Relaxed crystal structures

Sc2Zr3Pt3 (Cmcm), relaxed in r2SCAN:
{"group": "Cmcm", "cell": {"a": 14.19, "b": 8.171, "c": 5.442}, "sites": [["Zr", "8e", 0.3309, 0, 0], ["Zr", "4c", 0, 0.2445, 0.25], ["Sc", "8g", 0.1196, 0.8794, 0.25], ["Pt", "4c", 0, 0.5995, 0.25], ["Pt", "8g", 0.3033, 0.6991, 0.25]]}

Y2Zr3Pt3 (Cmcm), relaxed in r2SCAN:
{"group": "Cmcm", "cell": {"a": 14.538, "b": 8.428, "c": 5.554}, "sites": [["Zr", "8e", 0.3318, 0, 0], ["Zr", "4c", 0, 0.2622, 0.25], ["Y", "8g", 0.1205, 0.877, 0.25], ["Pt", "4c", 0, 0.5919, 0.25], ["Pt", "8g", 0.3017, 0.7043, 0.25]]}

Y2Zr3IrPt2 (Cmcm), relaxed in r2SCAN:
{"group": "Cmcm", "cell": {"a": 14.321, "b": 8.412, "c": 5.602}, "sites": [["Zr", "8e", 0.3363, 0, 0], ["Zr", "4c", 0, 0.2619, 0.25], ["Y", "8g", 0.1202, 0.8756, 0.25], ["Ir", "4c", 0, 0.5874, 0.25], ["Pt", "8g", 0.3008, 0.702, 0.25]]}

ScZrPt (P4/nmm), relaxed in r2SCAN:
{"group": "P4/nmm", "origin": 2, "cell": {"a": 4.541, "c": 6.512}, "sites": [["Sc", "2c", 0.25, 0.25, 0.6243], ["Zr", "2a", 0.75, 0.25, 0], ["Pt", "2c", 0.25, 0.25, 0.224]]}

LaZrPtH (P4/nmm), relaxed in r2SCAN:
{"group": "P4/nmm", "origin": 2, "cell": {"a": 4.642, "c": 7.448}, "sites": [["La", "2c", 0.25, 0.25, 0.61], ["Zr", "2a", 0.75, 0.25, 0], ["Pt", "2c", 0.25, 0.25, 0.1807], ["H", "2b", 0.75, 0.25, 0.5]]}

Y3Zr7Pt6 (P-62m), relaxed in r2SCAN:
{"group": "P-62m", "cell": {"a": 8.357, "c": 5.52}, "sites": [["Y", "3f", 0.247, 0, 0], ["Zr", "3g", 0.7526, 0, 0.5], ["Zr", "4h", "1/3", "2/3", 0.2552], ["Pt", "3f", 0.6002, 0, 0], ["Pt", "3g", 0.4004, 0, 0.5]]}

Lu3Zr7Pt6 (Amm2), relaxed in r2SCAN:
{"group": "Amm2", "cell": {"a": 5.465, "b": 14.371, "c": 8.311}, "sites": [["Lu", "4d", 0, 0.1233, 0.879], ["Lu", "2b", 0.5, 0, 0.7553], ["Zr", "2a", 0, 0, 0.2462], ["Zr", "4e", 0.5, 0.1214, 0.1255], ["Zr", "8f", 0.2513, 0.3329, 0.0032], ["Pt", "2a", 0, 0, 0.5931], ["Pt", "4d", 0, 0.3045, 0.7013], ["Pt", "2b", 0.5, 0, 0.3914], ["Pt", "4e", 0.5, 0.2978, 0.3026]]}

Sc2Zr3IrPt2 (Cmcm), relaxed in r2SCAN:
{"group": "Cmcm", "cell": {"a": 14.048, "b": 8.132, "c": 5.479}, "sites": [["Zr", "8e", 0.3336, 0, 0], ["Zr", "4c", 0, 0.2474, 0.25], ["Sc", "8g", 0.1177, 0.8766, 0.25], ["Ir", "4c", 0, 0.5965, 0.25], ["Pt", "8g", 0.302, 0.6987, 0.25]]}

Y3Zr7Pt6 (Amm2), relaxed in r2SCAN:
{"group": "Amm2", "cell": {"a": 5.499, "b": 14.449, "c": 8.416}, "sites": [["Y", "4d", 0, 0.1247, 0.879], ["Y", "2b", 0.5, 0, 0.7529], ["Zr", "2a", 0, 0, 0.2482], ["Zr", "4e", 0.5, 0.1221, 0.1303], ["Zr", "8f", 0.2516, 0.3328, 0.0002], ["Pt", "2a", 0, 0, 0.5858], ["Pt", "4d", 0, 0.3044, 0.7006], ["Pt", "2b", 0.5, 0, 0.3893], ["Pt", "4e", 0.5, 0.2947, 0.2967]]}

Lu2Zr3Pt3 (Cmcm), relaxed in r2SCAN:
{"group": "Cmcm", "cell": {"a": 14.402, "b": 8.308, "c": 5.509}, "sites": [["Zr", "8e", 0.3315, 0, 0], ["Zr", "4c", 0, 0.2531, 0.25], ["Lu", "8g", 0.12, 0.8777, 0.25], ["Pt", "4c", 0, 0.5945, 0.25], ["Pt", "8g", 0.3025, 0.7016, 0.25]]}

Th2Zr3Pt3 (Cmcm), relaxed in r2SCAN:
{"group": "Cmcm", "cell": {"a": 14.878, "b": 8.833, "c": 5.493}, "sites": [["Zr", "8e", 0.3315, 0, 0], ["Zr", "4c", 0, 0.2841, 0.25], ["Th", "8g", 0.1233, 0.8699, 0.25], ["Pt", "4c", 0, 0.5943, 0.25], ["Pt", "8g", 0.3015, 0.7047, 0.25]]}

Lu2Zr3Pt3 (Ama2), relaxed in r2SCAN:
{"group": "Ama2", "cell": {"a": 5.5, "b": 8.304, "c": 14.428}, "sites": [["Zr", "4a", 0, 0, 0.332], ["Zr", "4a", 0, 0, 0.6626], ["Lu", "4b", 0.25, 0.2406, -0.0028], ["Lu", "4b", 0.25, 0.8762, 0.123], ["Zr", "4b", 0.25, 0.8797, 0.8741], ["Pt", "4b", 0.25, 0.6042, 0.9958], ["Pt", "4b", 0.25, 0.6943, 0.2996], ["Pt", "4b", 0.25, 0.7041, 0.7019]]}

Sc2Zr3IrPt2 (Ama2), relaxed in r2SCAN:
{"group": "Ama2", "cell": {"a": 5.483, "b": 8.06, "c": 14.154}, "sites": [["Zr", "4a", 0, 0, 0.332], ["Zr", "4a", 0, 0, 0.6646], ["Sc", "4b", 0.25, 0.2384, 0.9969], ["Sc", "4b", 0.25, 0.8783, 0.1217], ["Zr", "4b", 0.25, 0.8859, 0.8771], ["Pt", "4b", 0.25, 0.6032, 0.9982], ["Ir", "4b", 0.25, 0.695, 0.3007], ["Pt", "4b", 0.25, 0.6999, 0.6992]]}
